Relaxed point defects in C21Sc17Ti4Ta4 (P-1)

Each is one defect in a periodic cell, named by the atoms that it adds and removes. Nearby atoms may have rearranged, and its site needn't be the most stable one. Unless it was free, the lattice is the bulk crystal's, which may come from another functional.

O in place of one C atom (C41OSc34Ta8Ti8, net moment 7.5 μB), relaxed in r2SCAN:
92
Lattice="3.8283 10.1564 0.018 -11.328 -0.0582 -0.1803 2.9558 -8.9436 10.72" pbc="T T T"
C -5.664 -0.029 -0.09
Sc -6.587 5.019 -0.124
O 0 0 0
Sc -9.412 3.492 0.174
Sc -3.768 3.526 0.257
C -4.756 8.474 0.302
C 0.963 8.538 0.39
Ti -6.841 1.861 0.686
C -7.432 7.021 0.691
Ti -1.216 2.002 0.831
C -1.758 7.03 0.818
Sc -9.405 0.199 1.117
Sc -3.765 0.251 1.209
C -4.701 5.47 1.242
C 0.969 5.501 1.332
Sc -6.58 -1.18 1.499
Sc -0.906 -1.114 1.546
C -7.515 3.661 1.632
C -1.873 3.702 1.716
Ta -5.831 7.276 1.916
Ta -0.159 7.304 2.034
C -7.534 0.754 2.402
C -1.824 0.797 2.48
Sc -2.781 5.628 2.472
Sc 2.885 5.648 2.556
Sc -5.615 4.265 2.869
C -4.665 -1.006 2.96
C 0.97 -0.962 3.012
Sc 0.046 4.298 2.963
Ta -2.575 2.647 3.546
Ta 3.11 2.668 3.607
C -6.532 6.215 3.679
Sc -5.623 0.873 3.79
C -0.867 6.233 3.766
Sc 0.037 0.913 3.885
Sc -8.467 -0.466 4.09
Sc -2.792 -0.444 4.171
C -3.679 4.393 4.219
C 1.979 4.418 4.302
C -6.537 2.915 4.57
C -0.883 2.948 4.662
Ti -5.389 -2.098 4.757
Ti 0.278 -2.076 4.834
Sc -8.448 -3.86 5.04
C -3.688 1.481 4.997
Sc -2.782 -3.839 5.127
C 1.972 1.516 5.097
Sc -1.762 4.994 5.431
C -6.515 -0.361 5.46
Sc 3.905 5.014 5.517
C -0.855 -0.327 5.561
Ti -4.822 3.231 5.724
Ti 0.845 3.253 5.801
C -3.661 -1.793 5.895
C 1.994 -1.76 5.988
C -6.523 -3.264 6.256
C -0.865 -3.238 6.338
Sc -1.752 1.599 6.386
Sc 3.923 1.621 6.467
Sc -4.581 0.241 6.673
C -3.677 -5.079 6.792
Sc 1.08 0.282 6.768
C 1.989 -5.06 6.879
Ta -7.654 -1.514 6.95
Ta -1.968 -1.492 7.012
C -5.514 2.117 7.546
Sc -4.59 -3.143 7.595
C 0.122 2.161 7.597
Sc 1.071 -3.11 7.689
Sc -7.428 -4.494 8.002
Sc -1.763 -4.473 8.086
C -2.719 0.358 8.078
C 2.991 0.401 8.156
Ta -4.385 -6.149 8.523
Ta 1.287 -6.122 8.642
C -2.671 -2.548 8.842
C 2.971 -2.506 8.926
Sc -3.638 2.269 9.012
Sc 2.036 2.335 9.059
C -5.513 -4.347 9.226
C 0.157 -4.315 9.316
Sc -0.779 0.903 9.348
Sc 4.861 0.956 9.441
C -2.786 -5.875 9.74
Ti -3.328 -0.848 9.727
C 2.888 -5.866 9.867
Ti 2.297 -0.706 9.871
C -5.506 -7.383 10.168
C 0.212 -7.319 10.256
Sc -0.776 -2.372 10.301
Sc 4.868 -2.337 10.384
Sc 2.044 -3.864 10.682
